Relaxed structures: P42/mnm MoO2(100) on Pbcn Mo2C(010)

2 cells of MoO2(100) on 1 of Mo2C(010), with [010] along [100]; the film is strained by −3.8% and −3.9% in the plane and +4.3% along its normal. The learned potential PET-MAD placed the film on the substrate, for up to three pairs of terminations. DFT then relaxed up to 6 Å on each side of the interface, with the rest of the substrate held and the rest of the film rigid, and the same atoms of each slab alone.

The interface (8 C, 26 Mo and 20 O atoms), relaxed in r2SCAN+rVV10:
54
Lattice="4.7209 0 0 0 5.2073 0 0 0 38.4" pbc="T T F"
C 2.359 3.9 7.007
Mo 3.609 0.239 7.34
Mo 1.107 2.352 7.342
C 2.36 1.297 8.538
Mo 3.623 3.008 8.554
Mo 1.098 4.793 8.554
Mo 3.509 0.425 10.13
Mo 1.21 2.175 10.129
C 0 3.903 10.139
C 0 1.301 11.598
Mo 3.513 3.016 11.596
Mo 1.206 4.793 11.599
Mo 3.57 0.406 13.144
Mo 1.158 2.181 13.138
C 2.358 3.901 13.133
C 2.353 1.302 14.606
Mo 3.57 3.028 14.614
Mo 1.166 4.769 14.633
Mo 3.532 0.399 16.085
Mo 1.189 2.157 16.137
C 0.018 3.895 16.202
Mo 3.484 2.834 17.518
Mo 1.172 4.935 17.631
C 0.006 1.286 17.765
O 2.496 5.128 19.08
O 2.553 2.595 19.235
Mo 3.901 1.19 19.841
Mo 3.834 3.996 20.033
O 0.283 2.584 20.849
O 0.347 0.015 20.966
O 2.743 1.298 21.483
O 2.632 3.913 21.569
Mo 1.512 2.506 22.447
Mo 1.531 0.115 22.496
O 0.351 1.315 23.538
O 0.415 3.909 23.471
O 2.725 0.016 24.028
O 2.724 2.599 24.003
Mo 3.871 1.31 25.013
Mo 3.871 3.914 25.013
O 0.251 0.007 26.099
O 0.251 2.611 26.099
O 2.618 1.308 26.537
O 2.618 3.911 26.537
Mo 1.489 0.006 27.54
Mo 1.489 2.61 27.54
O 0.365 1.309 28.663
O 0.365 3.912 28.663
O 2.635 0.009 29.24
O 2.635 2.612 29.24
Mo 3.865 1.31 30.05
Mo 3.865 3.914 30.05
O 4.154 0.009 31.41
O 4.154 2.613 31.41

The slab of Pbcn Mo2C(010) alone (8 C and 16 Mo atoms), relaxed in r2SCAN+rVV10:
24
Lattice="4.7209 0 0 0 5.2073 0 0 0 24" pbc="T T F"
C 2.359 3.9 6.636
Mo 3.609 0.239 6.968
Mo 1.107 2.352 6.97
C 2.36 1.297 8.166
Mo 3.623 3.008 8.183
Mo 1.098 4.793 8.182
Mo 3.509 0.425 9.758
Mo 1.21 2.175 9.758
C 0 3.903 9.767
C 0 1.301 11.226
Mo 3.513 3.016 11.224
Mo 1.206 4.793 11.227
Mo 3.559 0.428 12.761
Mo 1.16 2.173 12.762
C 2.36 3.904 12.775
Mo 3.607 3.046 14.221
Mo 1.113 4.764 14.221
C 2.36 1.301 14.265
Mo 3.449 0.401 15.832
Mo 1.271 2.201 15.833
C 0 3.905 15.842
Mo 3.456 2.859 17.029
Mo 1.264 4.95 17.028
C 4.72 1.301 17.314

The strained slab of P42/mnm MoO2(100) alone (10 Mo and 20 O atoms), relaxed in r2SCAN+rVV10:
30
Lattice="4.7209 0 0 0 5.2073 0 0 0 25.92" pbc="T T F"
O 3.578 0.03 6.67
O 3.573 2.59 6.672
Mo 3.932 1.31 8.048
Mo 3.961 3.914 7.988
O 0.56 0.007 8.652
O 0.557 2.614 8.653
O 2.825 3.914 9.43
O 2.713 1.309 9.462
Mo 1.56 2.716 10.459
Mo 1.559 5.111 10.46
O 0.425 1.311 11.381
O 0.343 3.912 11.44
O 2.744 2.621 11.954
O 2.743 5.204 11.954
Mo 3.891 1.31 12.979
Mo 3.891 3.913 12.979
O 0.271 0.006 14.064
O 0.271 2.61 14.064
O 2.638 1.307 14.502
O 2.638 3.911 14.502
Mo 1.509 0.005 15.505
Mo 1.509 2.609 15.505
O 0.385 1.308 16.628
O 0.385 3.912 16.628
O 2.655 0.008 17.205
O 2.655 2.612 17.205
Mo 3.885 1.31 18.016
Mo 3.885 3.913 18.016
O 4.174 0.008 19.375
O 4.174 2.612 19.375

The interface (8 C, 26 Mo and 20 O atoms), relaxed in r2SCAN+rVV10:
54
Lattice="4.7209 0 0 0 5.2073 0 0 0 38.4" pbc="T T F"
C 2.359 1.304 7.04
Mo 3.339 3.021 7.262
Mo 1.391 4.79 7.263
Mo 3.511 0.409 8.634
Mo 1.208 2.192 8.635
C 0.002 3.905 8.57
C 4.72 1.301 10.116
Mo 3.523 3.012 10.088
Mo 1.195 4.797 10.091
Mo 3.566 0.409 11.634
Mo 1.155 2.193 11.635
C 2.361 3.904 11.627
C 2.367 1.296 13.116
Mo 3.553 3.016 13.117
Mo 1.163 4.789 13.121
Mo 1.199 2.193 14.645
C 4.711 3.918 14.618
Mo 3.499 0.427 14.703
Mo 3.514 3.023 16.075
Mo 1.232 4.814 16.053
C 4.719 1.3 16.216
Mo 1.344 2.198 17.531
Mo 3.434 0.38 17.681
C 2.406 3.911 17.748
O 0.256 2.544 19.144
O 0.113 5.195 19.077
Mo 1.536 3.961 19.807
Mo 1.454 1.133 20.035
O 2.622 2.558 20.848
O 2.688 5.122 20.964
O 0.367 3.842 21.462
O 0.249 1.238 21.566
Mo 3.852 2.639 22.434
Mo 3.879 5.027 22.485
O 2.763 1.235 23.462
O 2.699 3.83 23.53
O 0.353 2.546 23.99
O 0.354 5.129 24.014
Mo 1.497 1.232 25.003
Mo 1.497 3.836 25.003
O 2.598 2.533 26.088
O 2.598 5.136 26.088
O 0.244 1.23 26.526
O 0.244 3.833 26.526
Mo 3.836 2.532 27.529
Mo 3.836 5.135 27.529
O 2.712 1.231 28.652
O 2.712 3.834 28.652
O 0.261 2.534 29.229
O 0.261 5.138 29.229
Mo 1.491 1.232 30.04
Mo 1.491 3.836 30.04
O 1.779 2.534 31.399
O 1.779 5.138 31.399

The slab of Pbcn Mo2C(010) alone (8 C and 16 Mo atoms), relaxed in r2SCAN+rVV10:
24
Lattice="4.7209 0 0 0 5.2073 0 0 0 24" pbc="T T F"
C 2.359 1.304 6.668
Mo 3.339 3.021 6.89
Mo 1.391 4.79 6.891
C 0.002 3.905 8.198
Mo 3.511 0.409 8.262
Mo 1.208 2.192 8.263
C 4.72 1.301 9.744
Mo 3.523 3.012 9.716
Mo 1.195 4.797 9.719
Mo 3.566 0.409 11.262
Mo 1.155 2.193 11.263
C 2.361 3.904 11.255
C 2.361 1.301 12.747
Mo 3.559 3.018 12.745
Mo 1.162 4.791 12.745
Mo 3.508 0.403 14.308
Mo 1.214 2.199 14.308
C 0 3.905 14.265
Mo 3.483 2.99 15.703
Mo 1.238 4.819 15.703
C 0.001 1.301 15.882
Mo 3.28 0.443 17.185
Mo 1.442 2.159 17.186
C 2.361 3.905 17.353
